Relaxed structures from a DFT study of P at the Σ3 (112)[1-10] symmetric tilt grain boundary in fcc Ir

They can include metastable forms and reference structures, such as a clean host or a free molecule. Learned potentials proposed many of the starting structures, and made any amorphous part.

A slab (Ir128P), relaxed in r2SCAN with the first 16 atoms held:
129
Lattice="5.4376 6.6597 0 -5.4376 6.6597 0 0 0 37.24" pbc="T T F"
Ir -2.042 2.775 17.245
Ir 0.677 2.776 17.245
Ir -2.042 9.435 17.245
Ir 0.677 9.435 17.245
Ir -3.402 4.942 18.081
Ir -0.683 4.942 18.081
Ir 2.036 4.942 18.081
Ir -0.683 11.602 18.081
Ir -0.683 1.612 19.157
Ir -3.402 8.273 19.157
Ir -0.683 8.272 19.157
Ir 2.036 8.272 19.157
Ir -4.761 6.105 19.993
Ir -2.042 6.105 19.993
Ir 0.677 6.106 19.993
Ir 3.396 6.105 19.993
P 2.032 3.181 5.919
Ir -2.034 5.083 6.49
Ir 0.661 5.065 6.464
Ir 3.403 5.065 6.465
Ir 0.663 11.743 6.491
Ir -3.403 7.199 7.153
Ir -0.672 7.23 7.204
Ir 2.033 7.218 7.202
Ir 4.739 7.229 7.201
Ir -2.047 2.757 7.843
Ir 0.656 2.76 7.83
Ir -2.028 9.418 7.832
Ir 0.674 9.417 7.842
Ir -3.405 4.995 8.704
Ir -0.684 4.986 8.712
Ir 2.032 4.991 8.744
Ir -0.689 11.648 8.712
Ir -2.044 7.25 9.51
Ir 0.672 7.24 9.522
Ir 3.393 7.241 9.522
Ir -4.766 7.25 9.509
Ir 2.033 2.783 10.245
Ir 2.034 9.452 10.232
Ir -0.697 2.789 10.251
Ir -0.674 9.449 10.251
Ir -2.047 4.992 11.043
Ir 0.671 4.992 11.045
Ir 3.397 4.992 11.044
Ir 0.677 11.653 11.043
Ir -3.403 7.212 11.844
Ir 2.034 7.21 11.849
Ir -0.687 7.209 11.851
Ir 4.756 7.209 11.85
Ir -2.05 2.785 12.595
Ir 0.674 2.788 12.585
Ir -2.041 9.447 12.585
Ir 0.682 9.445 12.594
Ir -3.404 5.009 13.412
Ir -0.685 5.004 13.408
Ir 2.034 5.007 13.411
Ir -0.686 11.665 13.409
Ir -4.761 7.215 14.212
Ir -2.043 7.215 14.212
Ir 0.675 7.214 14.213
Ir 3.396 7.214 14.213
Ir -0.683 2.771 14.918
Ir 2.035 2.771 14.918
Ir -0.684 9.431 14.918
Ir 2.035 9.43 14.917
Ir -2.043 5.005 15.783
Ir 0.677 5.003 15.781
Ir 3.396 5.003 15.781
Ir 0.678 11.664 15.783
Ir -3.402 7.196 16.608
Ir -0.682 7.198 16.606
Ir 2.036 7.198 16.607
Ir 4.754 7.198 16.606
Ir -0.683 3.867 20.628
Ir 2.036 3.867 20.628
Ir -0.683 10.527 20.628
Ir 2.036 10.527 20.628
Ir 0.677 1.674 21.455
Ir -2.042 8.333 21.455
Ir 0.677 8.334 21.455
Ir 3.396 8.333 21.455
Ir -3.402 6.102 22.32
Ir -0.683 6.102 22.32
Ir 2.035 6.102 22.32
Ir 4.754 6.102 22.32
Ir -2.043 3.886 23.021
Ir 0.676 3.886 23.021
Ir -2.042 10.546 23.021
Ir 0.676 10.546 23.021
Ir -0.685 1.678 23.828
Ir -3.404 8.337 23.828
Ir -0.685 8.337 23.828
Ir 2.034 8.337 23.828
Ir -4.762 6.119 24.652
Ir -2.043 6.119 24.652
Ir 0.676 6.119 24.652
Ir 3.395 6.119 24.652
Ir -0.684 3.882 25.383
Ir 2.034 3.882 25.383
Ir -0.685 10.542 25.383
Ir 2.034 10.542 25.383
Ir 0.675 1.663 26.195
Ir -2.044 8.323 26.195
Ir 0.675 8.323 26.195
Ir 3.394 8.323 26.195
Ir -3.404 6.118 27.005
Ir -0.685 6.118 27.005
Ir 2.034 6.118 27.005
Ir 4.752 6.118 27.005
Ir -2.045 3.913 27.708
Ir 0.673 3.913 27.708
Ir -2.045 10.573 27.708
Ir 0.673 10.573 27.708
Ir -0.686 1.656 28.52
Ir -3.405 8.316 28.52
Ir -0.686 8.316 28.52
Ir 2.032 8.316 28.52
Ir -4.763 6.1 29.401
Ir -2.045 6.099 29.401
Ir 0.674 6.1 29.401
Ir 3.393 6.1 29.401
Ir -0.685 3.901 30.025
Ir 2.034 3.901 30.025
Ir -0.685 10.56 30.025
Ir 2.033 10.56 30.026
Ir 0.674 1.771 30.741
Ir -2.045 8.43 30.741
Ir 0.674 8.43 30.741
Ir 3.393 8.43 30.741

A slab (Ir128P), relaxed in r2SCAN with the first 16 atoms held:
129
Lattice="5.4376 6.6597 0 -5.4376 6.6597 0 0 0 37.24" pbc="T T F"
Ir -2.042 2.775 17.245
Ir 0.677 2.776 17.245
Ir -2.042 9.435 17.245
Ir 0.677 9.435 17.245
Ir -3.402 4.942 18.081
Ir -0.683 4.942 18.081
Ir 2.036 4.942 18.081
Ir -0.683 11.602 18.081
Ir -0.683 1.612 19.157
Ir -3.402 8.273 19.157
Ir -0.683 8.272 19.157
Ir 2.036 8.272 19.157
Ir -4.761 6.105 19.993
Ir -2.042 6.105 19.993
Ir 0.677 6.106 19.993
Ir 3.396 6.105 19.993
P 2.033 6.177 5.087
Ir 0.594 5.037 6.423
Ir 3.471 5.037 6.425
Ir -2.052 5.093 6.5
Ir 0.682 11.753 6.5
Ir 2.033 7.287 7.128
Ir -3.405 7.223 7.211
Ir -0.72 7.243 7.224
Ir 4.787 7.243 7.224
Ir -2.043 2.77 7.844
Ir 0.684 2.782 7.842
Ir -2.053 9.442 7.842
Ir 0.671 9.431 7.845
Ir -3.405 4.989 8.718
Ir -0.674 5 8.731
Ir 2.033 4.977 8.718
Ir -0.698 11.66 8.732
Ir -4.772 7.24 9.531
Ir -2.037 7.24 9.532
Ir 0.681 7.237 9.509
Ir 3.386 7.238 9.509
Ir -0.686 2.791 10.231
Ir 2.033 2.785 10.235
Ir 2.034 9.447 10.232
Ir -0.685 9.451 10.231
Ir 0.673 4.998 11.042
Ir 3.396 4.998 11.043
Ir -2.05 4.993 11.058
Ir 0.681 11.652 11.058
Ir -3.403 7.218 11.846
Ir -0.686 7.214 11.857
Ir 2.035 7.21 11.851
Ir 4.755 7.214 11.858
Ir -2.042 2.785 12.584
Ir 0.677 2.79 12.585
Ir -2.043 9.45 12.586
Ir 0.675 9.444 12.583
Ir -3.404 5.007 13.408
Ir -0.68 5.006 13.409
Ir 2.034 5.007 13.41
Ir -0.689 11.665 13.409
Ir -4.763 7.217 14.214
Ir -2.04 7.217 14.215
Ir 0.678 7.215 14.216
Ir 3.394 7.215 14.217
Ir -0.683 2.772 14.918
Ir 2.035 2.772 14.92
Ir -0.684 9.431 14.918
Ir 2.036 9.432 14.918
Ir -2.043 5.004 15.78
Ir 0.676 5.003 15.783
Ir 3.398 5.003 15.783
Ir 0.678 11.664 15.78
Ir -3.401 7.197 16.605
Ir -0.682 7.197 16.61
Ir 2.036 7.197 16.609
Ir 4.754 7.197 16.61
Ir -0.683 3.867 20.628
Ir 2.036 3.867 20.628
Ir -0.683 10.527 20.628
Ir 2.036 10.527 20.628
Ir 0.677 1.674 21.456
Ir -2.042 8.334 21.456
Ir 0.677 8.334 21.456
Ir 3.396 8.334 21.456
Ir -3.402 6.102 22.32
Ir -0.683 6.103 22.32
Ir 2.035 6.102 22.32
Ir 4.754 6.102 22.32
Ir -2.042 3.886 23.021
Ir 0.676 3.886 23.021
Ir -2.042 10.546 23.021
Ir 0.676 10.546 23.021
Ir -0.685 1.678 23.828
Ir -3.404 8.338 23.829
Ir -0.685 8.338 23.828
Ir 2.034 8.338 23.829
Ir -4.762 6.119 24.653
Ir -2.043 6.119 24.653
Ir 0.676 6.119 24.653
Ir 3.395 6.119 24.653
Ir -0.684 3.883 25.383
Ir 2.034 3.883 25.384
Ir -0.684 10.542 25.384
Ir 2.034 10.543 25.384
Ir 0.675 1.664 26.196
Ir -2.044 8.323 26.196
Ir 0.675 8.323 26.196
Ir 3.394 8.323 26.196
Ir -3.404 6.118 27.006
Ir -0.685 6.118 27.005
Ir 2.034 6.118 27.005
Ir 4.752 6.118 27.005
Ir -2.045 3.914 27.709
Ir 0.674 3.914 27.709
Ir -2.045 10.574 27.709
Ir 0.674 10.574 27.709
Ir -0.686 1.656 28.522
Ir -3.405 8.316 28.522
Ir -0.686 8.316 28.522
Ir 2.032 8.316 28.522
Ir -4.763 6.1 29.401
Ir -2.045 6.1 29.401
Ir 0.674 6.1 29.401
Ir 3.393 6.1 29.402
Ir -0.685 3.901 30.026
Ir 2.034 3.901 30.027
Ir -0.685 10.56 30.026
Ir 2.034 10.56 30.027
Ir 0.674 1.77 30.743
Ir -2.045 8.43 30.743
Ir 0.674 8.43 30.743
Ir 3.393 8.43 30.743

A slab (Ir128P), relaxed in r2SCAN with the first 16 atoms held:
129
Lattice="5.4376 6.6597 0 -5.4376 6.6597 0 0 0 37.24" pbc="T T F"
Ir -2.042 2.775 17.245
Ir 0.677 2.776 17.245
Ir -2.042 9.435 17.245
Ir 0.677 9.435 17.245
Ir -3.402 4.942 18.081
Ir -0.683 4.942 18.081
Ir 2.036 4.942 18.081
Ir -0.683 11.602 18.081
Ir -0.683 1.612 19.157
Ir -3.402 8.273 19.157
Ir -0.683 8.272 19.157
Ir 2.036 8.272 19.157
Ir -4.761 6.105 19.993
Ir -2.042 6.105 19.993
Ir 0.677 6.106 19.993
Ir 3.396 6.105 19.993
P -2.046 8.471 5.765
Ir -2.045 5.042 6.491
Ir 0.688 5.08 6.491
Ir 3.393 5.112 6.474
Ir 0.659 11.739 6.492
Ir -3.449 7.222 7.094
Ir -0.641 7.223 7.096
Ir 2.032 7.232 7.202
Ir 4.754 7.232 7.202
Ir -2.045 2.772 7.838
Ir -2.044 9.476 7.842
Ir 0.637 2.79 7.857
Ir 0.711 9.45 7.857
Ir -3.398 4.989 8.725
Ir -0.694 4.989 8.725
Ir 2.032 4.99 8.718
Ir -0.687 11.65 8.719
Ir -4.752 7.246 9.516
Ir -2.045 7.235 9.514
Ir 0.662 7.246 9.517
Ir 3.392 7.244 9.517
Ir -0.686 2.776 10.249
Ir 2.029 2.785 10.235
Ir -0.68 9.444 10.235
Ir 2.034 9.436 10.249
Ir -2.044 4.997 11.04
Ir 0.675 4.995 11.043
Ir 3.394 4.993 11.044
Ir 0.674 11.655 11.043
Ir -3.405 7.217 11.844
Ir -0.683 7.217 11.844
Ir 2.037 7.214 11.854
Ir 4.75 7.215 11.854
Ir -2.043 2.792 12.59
Ir 0.673 2.79 12.594
Ir -2.043 9.45 12.583
Ir 0.678 9.45 12.594
Ir -3.403 5.009 13.407
Ir -0.686 5.009 13.407
Ir 2.033 5.005 13.41
Ir -0.684 11.664 13.41
Ir -4.759 7.215 14.212
Ir -2.042 7.216 14.212
Ir 0.673 7.215 14.211
Ir 3.395 7.215 14.207
Ir -0.684 2.773 14.92
Ir 2.036 2.77 14.92
Ir -0.685 9.43 14.92
Ir 2.036 9.432 14.92
Ir -2.042 5.004 15.782
Ir 0.677 5.004 15.781
Ir 3.396 5.006 15.782
Ir 0.677 11.664 15.781
Ir -3.401 7.198 16.606
Ir -0.683 7.198 16.605
Ir 2.036 7.197 16.604
Ir 4.755 7.198 16.604
Ir -0.683 3.867 20.629
Ir 2.036 3.867 20.629
Ir -0.683 10.527 20.628
Ir 2.036 10.527 20.628
Ir 0.677 1.674 21.456
Ir -2.042 8.334 21.455
Ir 0.677 8.334 21.456
Ir 3.396 8.334 21.456
Ir -3.402 6.102 22.32
Ir -0.683 6.102 22.32
Ir 2.035 6.102 22.32
Ir 4.754 6.102 22.32
Ir -2.042 3.886 23.021
Ir 0.676 3.886 23.021
Ir -2.042 10.546 23.021
Ir 0.676 10.546 23.021
Ir -0.685 1.678 23.828
Ir -3.404 8.338 23.828
Ir -0.685 8.338 23.828
Ir 2.034 8.338 23.828
Ir -4.762 6.119 24.653
Ir -2.043 6.119 24.653
Ir 0.676 6.12 24.653
Ir 3.395 6.119 24.652
Ir -0.684 3.883 25.383
Ir 2.034 3.883 25.383
Ir -0.684 10.543 25.383
Ir 2.034 10.543 25.383
Ir 0.675 1.664 26.195
Ir -2.044 8.324 26.195
Ir 0.675 8.324 26.195
Ir 3.394 8.324 26.195
Ir -3.404 6.119 27.005
Ir -0.685 6.119 27.005
Ir 2.034 6.119 27.005
Ir 4.752 6.119 27.005
Ir -2.045 3.915 27.709
Ir 0.674 3.915 27.709
Ir -2.045 10.574 27.709
Ir 0.674 10.574 27.709
Ir -0.686 1.657 28.521
Ir -3.405 8.317 28.521
Ir -0.686 8.317 28.521
Ir 2.032 8.317 28.521
Ir -4.763 6.101 29.401
Ir -2.045 6.101 29.401
Ir 0.674 6.101 29.401
Ir 3.393 6.101 29.401
Ir -0.685 3.902 30.026
Ir 2.034 3.902 30.026
Ir -0.685 10.562 30.026
Ir 2.033 10.562 30.026
Ir 0.674 1.772 30.742
Ir -2.045 8.431 30.742
Ir 0.674 8.431 30.742
Ir 3.393 8.431 30.742

A slab (Ir128P), relaxed in r2SCAN with the first 16 atoms held:
129
Lattice="5.4376 6.6597 0 -5.4376 6.6597 0 0 0 37.24" pbc="T T F"
Ir -2.042 2.775 17.245
Ir 0.677 2.776 17.245
Ir -2.042 9.435 17.245
Ir 0.677 9.435 17.245
Ir -3.402 4.942 18.081
Ir -0.683 4.942 18.081
Ir 2.036 4.942 18.081
Ir -0.683 11.602 18.081
Ir -0.683 1.612 19.157
Ir -3.402 8.273 19.157
Ir -0.683 8.272 19.157
Ir 2.036 8.272 19.157
Ir -4.761 6.105 19.993
Ir -2.042 6.105 19.993
Ir 0.677 6.106 19.993
Ir 3.396 6.105 19.993
Ir -2.045 5.1 6.496
Ir 0.674 5.1 6.496
Ir 3.393 5.1 6.496
Ir 0.674 11.759 6.496
Ir -3.404 7.23 7.212
Ir -0.685 7.23 7.212
Ir 2.034 7.23 7.212
Ir 4.752 7.23 7.212
Ir -2.045 2.77 7.837
Ir 0.674 2.77 7.837
Ir -2.045 9.429 7.837
Ir 0.674 9.429 7.837
Ir -3.405 4.986 8.716
Ir -0.686 4.986 8.716
Ir 2.032 4.986 8.716
Ir -0.686 11.646 8.716
Ir -4.764 7.243 9.529
Ir -2.045 7.243 9.529
Ir 0.674 7.243 9.529
Ir 3.392 7.243 9.529
Ir -0.685 2.788 10.232
Ir 2.033 2.788 10.233
Ir -0.685 9.448 10.232
Ir 2.034 9.448 10.233
Ir -2.044 4.993 11.042
Ir 0.675 4.993 11.042
Ir 3.394 4.993 11.042
Ir 0.675 11.653 11.042
Ir -3.403 7.212 11.855
Ir -0.684 7.212 11.855
Ir 2.034 7.212 11.855
Ir 4.753 7.212 11.855
Ir -2.043 2.789 12.585
Ir 0.676 2.789 12.585
Ir -2.043 9.448 12.585
Ir 0.676 9.448 12.585
Ir -3.404 5.007 13.409
Ir -0.685 5.007 13.41
Ir 2.034 5.008 13.41
Ir -0.685 11.667 13.41
Ir -4.761 7.216 14.217
Ir -2.043 7.216 14.217
Ir 0.676 7.216 14.217
Ir 3.395 7.216 14.217
Ir -0.683 2.772 14.918
Ir 2.035 2.772 14.918
Ir -0.683 9.432 14.918
Ir 2.035 9.432 14.918
Ir -2.042 5.003 15.782
Ir 0.677 5.003 15.782
Ir 3.396 5.003 15.783
Ir 0.677 11.663 15.783
Ir -3.402 7.197 16.61
Ir -0.683 7.197 16.61
Ir 2.036 7.196 16.61
Ir 4.755 7.197 16.61
Ir -0.683 3.868 20.632
Ir 2.036 3.866 20.631
Ir -0.682 10.528 20.632
Ir 2.036 10.527 20.631
Ir 0.678 1.675 21.455
Ir -2.043 8.335 21.456
Ir 0.677 8.333 21.457
Ir 3.396 8.332 21.457
Ir -3.402 6.1 22.321
Ir -0.683 6.101 22.32
Ir 2.035 6.1 22.32
Ir 4.754 6.101 22.32
Ir -2.041 3.884 23.025
Ir 0.677 3.885 23.026
Ir -2.043 10.545 23.027
Ir 0.675 10.544 23.026
Ir -0.686 1.675 23.83
Ir -3.404 8.339 23.827
Ir -0.684 8.334 23.83
Ir 2.034 8.336 23.828
Ir -4.756 6.115 24.644
Ir -2.049 6.114 24.643
Ir 0.674 6.117 24.654
Ir 3.397 6.117 24.654
Ir -0.682 3.879 25.389
Ir 2.034 3.882 25.395
Ir -0.687 10.539 25.388
Ir 2.034 10.539 25.39
Ir 0.677 1.663 26.196
Ir -2.047 8.322 26.196
Ir 0.672 8.321 26.194
Ir 3.397 8.322 26.195
Ir -3.404 6.121 27.006
Ir -0.697 6.118 26.987
Ir 2.033 6.112 26.994
Ir 4.764 6.118 26.988
Ir -2.044 3.91 27.718
Ir 0.672 3.92 27.73
Ir -2.044 10.579 27.729
Ir 0.672 10.569 27.718
Ir -0.689 1.657 28.527
Ir -3.405 8.324 28.535
Ir -0.683 8.315 28.528
Ir 2.033 8.32 28.495
Ir -4.763 6.086 29.396
Ir -2.047 6.086 29.395
Ir 0.655 6.088 29.409
Ir 3.411 6.087 29.407
Ir -0.698 3.897 30.037
Ir 2.033 10.546 30.038
Ir -0.672 10.558 30.035
Ir 2.034 3.868 30.086
Ir 0.664 1.751 30.747
Ir -2.035 8.411 30.748
Ir 0.661 8.393 30.776
Ir 3.403 8.393 30.775
P 2.033 6.508 31.32
